Relaxed structures: Fm-3m NaCl(100) on Pca21 CoAsS(100)

2 cells of NaCl(100) on 1 of CoAsS(100), with [010] along [001]; the film is strained by +0.0% and −0.2% in the plane and +0.3% along its normal. The learned potential PET-MAD placed the film on the substrate, for up to three pairs of terminations. DFT then relaxed up to 6 Å on each side of the interface, with the rest of the substrate held and the rest of the film rigid, and the same atoms of each slab alone.

The interface (16 As, 14 Cl, 16 Co, 14 Na and 16 S atoms), relaxed in r2SCAN+rVV10:
76
Lattice="5.5386 0 0 0 5.5501 0 0 0 53.76" pbc="T T F"
S 0.704 0.663 6.813
As 2.024 3.378 6.885
Co 2.714 1.337 7.539
Co 0.048 4.252 7.612
As 4.886 2.051 8.041
S 3.44 4.829 7.978
As 2.099 2.073 9.572
S 0.664 4.83 9.592
Co 2.764 4.22 10.188
Co 5.536 1.324 10.254
S 3.444 0.714 10.856
As 4.872 3.483 10.871
S 0.666 0.723 12.324
As 2.119 3.498 12.314
Co 2.772 1.335 12.949
Co 0.003 4.215 13.007
As 4.888 2.052 13.642
S 3.435 4.827 13.632
As 2.119 2.052 15.086
S 0.666 4.827 15.096
Co 2.772 4.215 15.721
Co 0.003 1.335 15.779
S 3.435 0.723 16.404
As 4.888 3.498 16.414
S 0.666 0.723 17.868
As 2.119 3.498 17.858
Co 2.772 1.335 18.493
Co 0.003 4.215 18.551
As 4.888 2.052 19.186
S 3.435 4.827 19.176
As 2.119 2.052 20.629
S 0.666 4.827 20.64
Co 0.003 1.335 21.323
Co 2.772 4.215 21.265
S 3.435 0.723 21.948
As 4.888 3.498 21.958
S 0.67 0.723 23.413
As 2.11 3.485 23.397
Co 2.767 1.33 24.044
Co 0.005 4.215 24.094
As 4.881 2.07 24.721
S 3.433 4.821 24.699
As 2.125 2.031 26.221
S 0.68 4.809 26.252
Co 5.509 1.321 26.745
Co 2.831 4.229 26.676
S 3.49 0.63 27.414
As 4.851 3.378 27.442
Cl 0.244 0.657 30.119
Cl 2.884 3.434 30.246
Na 2.991 0.662 30.254
Na 0.163 3.434 30.333
Na 0.233 0.664 32.979
Cl 3.001 0.664 33.016
Cl 0.2 3.439 33.044
Na 2.97 3.439 33.022
Cl 0.223 0.664 35.806
Na 2.992 0.664 35.806
Na 0.223 3.439 35.806
Cl 2.992 3.439 35.806
Na 0.223 0.664 38.59
Cl 2.992 0.664 38.59
Cl 0.223 3.439 38.59
Na 2.992 3.439 38.59
Cl 0.223 0.664 41.373
Na 2.992 0.664 41.373
Na 0.223 3.439 41.373
Cl 2.992 3.439 41.373
Cl 2.996 0.665 44.144
Cl 0.227 3.44 44.144
Na 0.235 0.671 44.174
Na 3.004 3.446 44.174
Na 2.997 0.667 46.885
Na 0.228 3.442 46.885
Cl 0.227 0.665 46.991
Cl 2.997 3.44 46.991

The strained slab of Fm-3m NaCl(100) alone (14 Cl and 14 Na atoms), relaxed in r2SCAN+rVV10:
28
Lattice="5.5386 0 0 0 5.5501 0 0 0 30.24" pbc="T T F"
Cl 0.264 0.663 6.721
Cl 3.032 3.439 6.719
Na 3.037 0.666 6.834
Na 0.263 3.444 6.834
Na 0.266 0.659 9.536
Na 3.027 3.431 9.529
Cl 3.03 0.659 9.564
Cl 0.258 3.436 9.567
Cl 0.249 0.663 12.336
Na 3.019 0.663 12.336
Na 0.249 3.438 12.336
Cl 3.019 3.438 12.336
Na 0.249 0.663 15.119
Cl 3.019 0.663 15.119
Cl 0.249 3.438 15.119
Na 3.019 3.438 15.119
Cl 0.249 0.663 17.903
Na 3.019 0.663 17.903
Na 0.249 3.438 17.903
Cl 3.019 3.438 17.903
Na 0.262 0.67 20.704
Cl 3.023 0.664 20.673
Cl 0.253 3.439 20.673
Na 3.031 3.445 20.704
Na 3.024 0.665 23.415
Na 0.255 3.44 23.415
Cl 0.254 0.663 23.521
Cl 3.023 3.438 23.521
